Relaxed structures: R3m RbIO3(11-20) on I-42d CuGaSe2(110)

3 cells of RbIO3(11-20) on 2 of CuGaSe2(110), with [2-201] along [1-10]; the film is strained by +2.3% and +0.7% in the plane and −0.8% along its normal. The learned potential PET-MAD placed the film on the substrate, for up to three pairs of terminations. DFT then relaxed up to 6 Å on each side of the interface, with the rest of the substrate held and the rest of the film rigid, and the same atoms of each slab alone.

The interface (24 Cu, 24 Ga, 18 I, 54 O, 18 Rb and 48 Se atoms), relaxed in r2SCAN+rVV10:
186
Lattice="4.6083 6.4309 0 -8.9742 6.4309 0 0 0 56" pbc="T T F"
Se -3.401 2.473 7.05
Se -5.584 8.904 7.05
Se -7.938 5.701 7.391
Se -1.146 5.7 7.391
Cu -1.494 3.41 7.995
Ga -5.898 6.819 7.97
Ga 0.893 6.819 7.97
Cu -3.676 9.841 7.995
Cu -6.474 9.459 9.191
Cu 0.317 9.459 9.191
Se 0.098 2.423 9.404
Se -4.485 5.522 9.4
Se 2.306 5.522 9.4
Ga -2.25 6.434 9.389
Ga 4.541 6.435 9.389
Se -2.085 8.853 9.404
Cu -5.586 6.423 11.345
Cu 1.205 6.423 11.345
Se -5.537 8.832 11.335
Se 1.254 8.832 11.335
Ga -1.067 3.226 11.36
Se -7.863 5.647 11.379
Se -1.071 5.647 11.379
Ga -3.25 9.657 11.36
Cu 0 0 13.338
Ga -4.487 3.215 13.338
Ga 2.304 3.215 13.338
Se -4.448 5.639 13.323
Se 2.343 5.639 13.323
Cu -2.183 6.431 13.338
Se 0.021 2.399 13.354
Se -2.161 8.83 13.354
Se -3.356 2.424 15.331
Cu -1.091 3.215 15.316
Se -1.07 5.615 15.301
Ga -5.579 6.431 15.316
Ga 1.213 6.431 15.316
Se -5.539 8.855 15.331
Cu -3.274 9.646 15.316
Se -3.253 12.045 15.301
Ga 0 0 17.294
Se 0.039 2.424 17.279
Cu -4.487 3.215 17.294
Cu 2.304 3.215 17.294
Se -4.466 5.615 17.309
Se 2.326 5.615 17.309
Ga -2.183 6.431 17.294
Se -2.144 8.855 17.279
Ga -1.091 3.215 19.272
Se -7.843 5.639 19.287
Se -1.052 5.639 19.287
Cu -5.579 6.431 19.272
Cu 1.213 6.431 19.272
Se -5.557 8.83 19.257
Se 1.234 8.83 19.257
Ga -3.274 9.646 19.272
Cu 0 0 21.25
Ga -4.487 3.215 21.25
Ga 2.304 3.215 21.25
Se -4.448 5.639 21.235
Se 2.343 5.639 21.235
Cu -2.183 6.431 21.25
Se 0.021 2.399 21.265
Se -2.161 8.83 21.265
Se -3.356 2.424 23.243
Cu -1.091 3.215 23.228
Se -1.07 5.615 23.212
Ga -5.579 6.431 23.228
Ga 1.213 6.431 23.228
Se -5.539 8.855 23.243
Cu -3.274 9.646 23.228
Se -3.253 12.045 23.212
Se 0.049 2.429 25.173
Se -4.469 5.619 25.241
Se 2.349 5.601 25.234
Ga -8.956 6.438 25.204
Ga -2.184 6.437 25.195
Se -2.171 8.86 25.178
Cu -6.655 9.632 25.235
Cu 0.079 9.662 25.174
Ga -1.168 3.212 27.123
Se -0.991 5.635 27.15
Se 1.196 8.776 27.099
Se -7.798 5.649 27.201
Se -5.552 8.776 27.203
Ga -3.276 9.655 27.189
Cu -5.45 6.368 27.322
Cu 1.341 6.382 27.277
Cu 4.088 6.523 28.568
Cu -2.586 6.582 28.574
Ga -4.506 3.28 29.018
Ga 2.095 3.251 28.98
Se -0.156 2.385 29.125
Se -2.174 8.854 29.163
Se -4.51 5.606 29.39
Se 2.131 5.597 29.403
O 0.998 8.958 30.584
O -6.507 9.021 30.802
Rb -0.741 6.731 31.8
O -3.276 7.862 31.948
O -1.574 3.903 32.011
I -3.356 3.653 32.069
I 1.695 3.712 32.087
Rb -5.735 6.613 32.324
Rb 3.57 7.165 32.271
I -3.15 9.597 32.403
O -1.353 9.904 32.445
O -5.726 10.748 32.732
O 1.267 2.416 33.277
O 1.237 8.759 33.301
O -7.959 5.788 33.91
O -3.5 5.456 34.023
O 0.912 5.577 33.954
O -3.427 9.327 34.159
Rb -1.148 3.686 35.265
I -3.317 6.757 35.289
I 1.152 6.787 35.296
O -1.512 6.947 35.305
O 2.959 6.992 35.257
I -7.827 6.857 35.359
O -6.022 7.057 35.424
Rb -1.024 10.116 35.432
Rb -5.611 10.217 35.522
O -3.514 5.68 36.736
O 1.014 5.68 36.736
O -3.433 12.111 36.736
O 0.974 2.462 37.109
O -3.473 8.893 37.109
O 1.054 8.893 37.109
I -3.324 3.619 38.487
I 1.203 3.62 38.487
O -1.473 3.733 38.486
Rb -5.628 6.912 38.487
Rb -1.101 6.912 38.487
Rb 3.427 6.912 38.487
I -3.243 10.05 38.487
O -5.92 10.164 38.486
O -1.392 10.164 38.486
O 0.973 2.464 39.867
O -3.473 8.895 39.867
O 1.054 8.895 39.867
O -3.513 5.678 40.24
O 1.014 5.678 40.24
O -3.433 12.109 40.24
Rb -1.141 3.696 41.618
I -7.811 6.835 41.618
I -3.284 6.835 41.618
I 1.244 6.835 41.618
O -5.96 6.948 41.617
O -1.433 6.948 41.617
O 3.095 6.948 41.617
Rb -5.588 10.127 41.618
Rb -1.06 10.127 41.618
O -3.514 5.68 42.998
O 1.014 5.68 42.998
O -3.433 12.111 42.998
O 0.974 2.462 43.371
O -3.473 8.893 43.371
O 1.054 8.893 43.371
O -1.551 3.862 44.74
Rb -5.677 6.993 44.731
Rb -1.149 6.993 44.731
Rb 3.378 6.993 44.731
O -5.997 10.292 44.74
O -1.47 10.292 44.74
I -3.374 3.658 44.752
I 1.153 3.658 44.752
I -3.293 10.089 44.752
O -3.512 2.531 46.191
O 1.016 2.531 46.191
O -3.431 8.962 46.191
O -8.053 5.865 46.291
O -3.525 5.865 46.291
O 1.002 5.865 46.291
Rb -1.128 3.62 47.818
Rb -5.575 10.05 47.818
Rb -1.047 10.05 47.818
I -7.821 6.623 47.935
I -3.293 6.623 47.935
I 1.234 6.623 47.935
O -6.024 6.984 47.894
O -1.496 6.984 47.894
O 3.031 6.984 47.894
O -3.361 5.126 48.956
O 1.166 5.126 48.956
O -3.281 11.557 48.956

The strained slab of R3m RbIO3(11-20) alone (18 I, 54 O and 18 Rb atoms), relaxed in r2SCAN+rVV10:
90
Lattice="4.6083 6.4309 0 -8.9742 6.4309 0 0 0 32" pbc="T T F"
O 1.17 1.818 7.119
O -3.276 8.249 7.119
O 1.251 8.249 7.119
I -3.276 3.294 8.141
I 1.252 3.294 8.141
I -3.195 9.725 8.141
O -1.487 3.631 8.185
Rb -5.572 6.711 8.244
Rb -1.045 6.711 8.244
Rb 3.482 6.711 8.244
O -5.933 10.062 8.185
O -1.406 10.062 8.185
O -3.5 2.514 9.76
O 1.028 2.514 9.76
O -3.419 8.945 9.76
O -3.431 5.605 9.88
O 1.096 5.605 9.88
O -3.35 12.036 9.88
Rb -1.135 3.628 11.338
I -7.815 6.727 11.307
I -3.288 6.727 11.307
I 1.24 6.727 11.307
O -6.006 6.923 11.312
O -1.479 6.923 11.312
O 3.049 6.923 11.312
Rb -5.582 10.059 11.338
Rb -1.054 10.059 11.338
O -3.462 5.549 12.686
O 1.066 5.549 12.686
O -3.381 11.979 12.686
O 1.026 2.331 13.059
O -3.421 8.762 13.059
O 1.106 8.762 13.059
I -3.272 3.488 14.437
I 1.255 3.488 14.437
O -1.421 3.601 14.436
Rb -5.576 6.78 14.437
Rb -1.049 6.78 14.437
Rb 3.479 6.78 14.437
I -3.191 9.919 14.437
O -5.868 10.032 14.436
O -1.34 10.032 14.436
O 1.025 2.333 15.818
O -3.421 8.764 15.818
O 1.106 8.764 15.818
O -3.461 5.546 16.19
O 1.066 5.546 16.19
O -3.381 11.977 16.19
Rb -1.089 3.565 17.568
I -7.759 6.704 17.568
I -3.232 6.704 17.568
I 1.296 6.704 17.568
O -5.908 6.817 17.567
O -1.381 6.817 17.567
O 3.147 6.817 17.567
Rb -5.536 9.996 17.568
Rb -1.008 9.996 17.568
O -3.462 5.549 18.948
O 1.066 5.549 18.948
O -3.381 11.979 18.948
O 1.026 2.331 19.321
O -3.421 8.762 19.321
O 1.106 8.762 19.321
I -3.322 3.527 20.702
I 1.206 3.527 20.702
O -1.499 3.73 20.69
Rb -5.625 6.862 20.681
Rb -1.097 6.862 20.681
Rb 3.43 6.862 20.681
I -3.241 9.958 20.702
O -5.945 10.161 20.69
O -1.418 10.161 20.69
O 1.068 2.4 22.142
O -3.379 8.831 22.142
O 1.149 8.831 22.142
O -8.001 5.733 22.241
O -3.473 5.733 22.241
O 1.054 5.733 22.241
Rb -1.076 3.488 23.769
O -5.972 6.852 23.845
O -1.444 6.852 23.845
O 3.083 6.852 23.845
Rb -5.523 9.919 23.769
Rb -0.995 9.919 23.769
I -7.769 6.492 23.886
I -3.241 6.492 23.886
I 1.286 6.492 23.886
O -3.309 4.995 24.906
O 1.218 4.995 24.906
O -3.229 11.426 24.906
